Relaxed surfaces of Li4Ca2MgSi2N6 (C2/m)

Miller indices refer to the conventional cell with roughly a = 5.9 Å, b = 9.8 Å, c = 5.6 Å, beta = 94.9°. A slab's termination, or an adsorbate's site, needn't be the most stable one. Unless it was free, the lattice is the bulk crystal's, which may come from another functional.

A (20-1) slab (8 Ca, 16 Li, 4 Mg, 24 N and 8 Si atoms), relaxed in r2SCAN with the first 30 atoms held:
60
Lattice="7.8134 0 0 1.7007 7.6261 0 0 0 24.7085" pbc="T T F"
Li 7.908 2.219 10.198
Li 3.887 7.235 10.198
Si 5.834 4.676 10.27
N 6.007 3.009 10.733
N 4.245 5.208 10.733
N 7.164 5.742 10.826
Ca 5.8 0.614 11.01
Mg 3.831 3.071 11.01
Ca 1.862 5.527 11.01
N 0.498 0.399 11.195
N 3.417 0.934 11.287
N 1.655 3.132 11.287
Si 1.829 1.466 11.75
Li 7.568 3.922 11.823
Li 5.476 6.533 11.823
Li 6.018 2.68 12.886
Li 3.925 5.29 12.886
Si 0.151 0.121 12.958
N 6.375 0.653 13.421
N 2.025 6.08 13.421
N 1.481 1.187 13.514
Ca 3.992 0.972 13.698
Ca 1.818 3.685 13.698
Mg 7.662 6.142 13.698
N 4.329 3.47 13.883
N 7.249 4.004 13.975
N 5.486 6.203 13.975
Si 5.66 4.537 14.438
Li 7.606 1.977 14.511
Li 3.585 6.993 14.511
Li 8.042 4.123 7.617
Li 5.774 6.951 7.617
Si 2.038 1.634 7.973
N 8.248 2.17 8.11
N 3.914 7.578 8.11
Ca 5.811 2.443 8.237
Ca 3.65 5.14 8.237
N 3.331 2.67 8.312
Mg 9.51 7.623 8.326
N 6.196 4.967 8.488
N 5.658 0.081 8.649
N 1.311 5.505 8.649
Si 7.522 6.029 9.07
Li 3.822 0.864 9.267
Li 1.675 3.543 9.267
Li 5.97 0.722 15.442
Li 2.005 5.67 15.442
Si 3.971 3.183 15.638
N 4.134 1.505 16.06
N 2.369 3.707 16.06
N 5.297 4.246 16.22
Mg 1.983 1.589 16.382
N 8.162 6.542 16.397
Ca 7.843 4.072 16.471
Ca 5.682 6.769 16.471
N 7.579 1.634 16.598
N 3.245 7.042 16.598
Si 9.455 7.579 16.736
Li 5.719 2.261 17.091
Li 3.452 5.09 17.091

A (10-1) slab (10 Ca, 20 Li, 5 Mg, 30 N and 10 Si atoms), relaxed in r2SCAN:
75
Lattice="7.7635 0 0 0 9.7735 0 0 0 26.075" pbc="T T F"
Li 4.965 1.598 7.078
Li 4.965 8.176 7.078
N 3.957 0 7.518
N 6.296 1.399 8.526
N 6.296 8.375 8.526
Si 5.272 0 8.682
Mg 0.162 0 8.822
Ca 0.196 2.978 8.806
Ca 0.196 6.795 8.806
Si 2.81 0 8.86
N 1.79 1.4 9.121
N 1.79 8.373 9.121
Li 2.948 3.064 9.151
Li 2.948 6.71 9.151
N 1.685 4.887 9.594
N 4.174 0 10.119
N 4.048 3.488 10.728
N 4.048 6.286 10.728
Li 2.967 1.534 10.824
Ca 5.709 1.81 10.847
Si 3.05 4.887 10.786
Ca 5.709 7.964 10.847
Li 2.967 8.24 10.824
Li 0.73 1.622 11.113
Si 0.617 4.887 11.073
Mg 5.683 4.887 11.095
Li 0.73 8.152 11.113
N 7.389 3.473 11.162
N 7.389 6.301 11.162
N 7.394 0 11.727
N 1.963 4.887 12.253
N 2.019 1.404 12.741
N 2.019 8.37 12.741
Li 0.918 3.183 12.84
Li 0.918 6.59 12.84
Si 1.01 0 12.891
Mg 3.676 0 13.038
Ca 3.676 3.108 13.038
Ca 3.676 6.666 13.038
Si 6.341 0 13.184
Li 6.433 3.183 13.235
Li 6.433 6.59 13.235
N 5.332 1.404 13.334
N 5.332 8.37 13.334
N 5.388 4.887 13.822
N 7.721 0 14.348
N 7.726 3.473 14.913
N 7.726 6.301 14.913
Li 6.621 1.622 14.962
Mg 1.669 4.887 14.98
Si 6.734 4.887 15.002
Li 6.621 8.152 14.962
Ca 1.642 1.81 15.228
Ca 1.642 7.964 15.228
Li 4.384 1.534 15.251
N 3.303 3.488 15.347
Si 4.302 4.887 15.289
N 3.303 6.286 15.347
Li 4.384 8.24 15.251
N 3.178 0 15.956
N 5.666 4.887 16.481
Li 4.403 3.064 16.924
Li 4.403 6.71 16.924
N 5.561 1.4 16.954
N 5.561 8.373 16.954
Si 4.541 0 17.215
Mg 7.189 0 17.253
Ca 7.155 2.978 17.269
Ca 7.155 6.795 17.269
Si 2.079 0 17.393
N 1.056 1.399 17.549
N 1.056 8.375 17.549
N 3.394 0 18.558
Li 2.386 1.598 18.997
Li 2.386 8.176 18.997
